Relaxed crystal structures

CuI (P3m1), relaxed in r2SCAN+D4:
{"group": "P3m1", "cell": {"a": 4.112, "c": 21.735}, "sites": [["Cu", "1a", 0, 0, 0], ["Cu", "1a", 0, 0, 0.3337], ["Cu", "1a", 0, 0, 0.6669], ["Cu", "1b", "1/3", "2/3", 0.2715], ["Cu", "1b", "1/3", "2/3", 0.9376], ["Cu", "1c", "2/3", "1/3", 0.6045], ["I", "1a", 0, 0, 0.2151], ["I", "1a", 0, 0, 0.5483], ["I", "1a", 0, 0, 0.8814], ["I", "1b", "1/3", "2/3", 0.0563], ["I", "1b", "1/3", "2/3", 0.3901], ["I", "1c", "2/3", "1/3", 0.7232]]}

CuI (F-43m), relaxed in r2SCAN+D4:
{"group": "F-43m", "cell": {"a": 5.993}, "sites": [["Cu", "4a", 0, 0, 0], ["I", "4c", 0.25, 0.25, 0.25]]}

Cu2HgI4 (I-42m), relaxed in r2SCAN+D4:
{"group": "I-42m", "cell": {"a": 6.049, "c": 12.463}, "sites": [["Hg", "2a", 0, 0, 0], ["Cu", "4d", 0, 0.5, 0.25], ["I", "8i", 0.2705, 0.2705, 0.1318]]}

AgCuI2 (I-42d), relaxed in r2SCAN+D4:
{"group": "I-42d", "cell": {"a": 6.332, "c": 12.213}, "sites": [["Cu", "4a", 0, 0, 0], ["Ag", "4b", 0, 0, 0.5], ["I", "8d", 0.2188, 0.25, 0.125]]}

Cu3AuI4 (P-43m), relaxed in r2SCAN+D4:
{"group": "P-43m", "cell": {"a": 6.104}, "sites": [["Au", "1a", 0, 0, 0], ["Cu", "3c", 0, 0.5, 0.5], ["I", "4e", 0.2614, 0.2614, 0.2614]]}

AgCuI2 (P-4m2), relaxed in r2SCAN+D4:
{"group": "P-4m2", "cell": {"a": 4.361, "c": 6.448}, "sites": [["Cu", "1a", 0, 0, 0], ["Ag", "1c", 0.5, 0.5, 0.5], ["I", "2g", 0, 0.5, 0.2228]]}

Cu3I2Cl (Imm2), relaxed in r2SCAN+D4:
{"group": "Imm2", "cell": {"a": 4.12, "b": 12.336, "c": 5.686}, "sites": [["Cl", "2a", 0, 0, 0], ["I", "4d", 0, 0.337, 0.9948], ["Cu", "2b", 0.5, 0, 0.2083], ["Cu", "4d", 0.5, 0.3445, 0.2676]]}

AgCuI2 (F-43m), relaxed in r2SCAN+D4:
{"group": "F-43m", "cell": {"a": 12.518}, "sites": [["Cu", "16e", 0.1227, 0.1227, 0.1227], ["Ag", "16e", 0.6296, 0.6296, 0.6296], ["I", "4a", 0, 0, 0], ["I", "4b", 0.5, 0.5, 0.5], ["I", "24g", 0.0145, 0.25, 0.25]]}

AgCuI2 (P-4m2), relaxed in r2SCAN+D4:
{"group": "P-4m2", "cell": {"a": 4.359, "c": 19.357}, "sites": [["Cu", "1a", 0, 0, 0], ["I", "2g", 0, 0.5, 0.0743], ["Cu", "2f", 0.5, 0.5, 0.1485], ["I", "2g", 0, 0.5, 0.7771], ["Ag", "2e", 0, 0, 0.3152], ["I", "2g", 0, 0.5, 0.4076], ["Ag", "1c", 0.5, 0.5, 0.5]]}

Cu2HgI4 (I-4), relaxed in r2SCAN+D4:
{"group": "I-4", "cell": {"a": 6.167, "c": 12.073}, "sites": [["Hg", "2a", 0, 0, 0], ["Cu", "2b", 0, 0, 0.5], ["Cu", "2c", 0, 0.5, 0.25], ["I", "8g", 0.2684, 0.2662, 0.1342]]}

Cu2HgI4 (P-42m), relaxed in r2SCAN:
{"group": "P-42m", "cell": {"a": 6.1, "c": 6.323}, "sites": [["Hg", "1a", 0, 0, 0], ["Cu", "2f", 0.5, 0, 0.5], ["I", "4n", 0.2655, 0.2655, 0.2668]]}

AgCuI2 (P-4m2), relaxed in r2SCAN+D4:
{"group": "P-4m2", "cell": {"a": 4.359, "c": 12.901}, "sites": [["I", "1a", 0, 0, 0], ["Cu", "2g", 0, 0.5, 0.1112], ["I", "2f", 0.5, 0.5, 0.2228], ["Ag", "2g", 0, 0.5, 0.6387], ["I", "1d", 0, 0, 0.5]]}
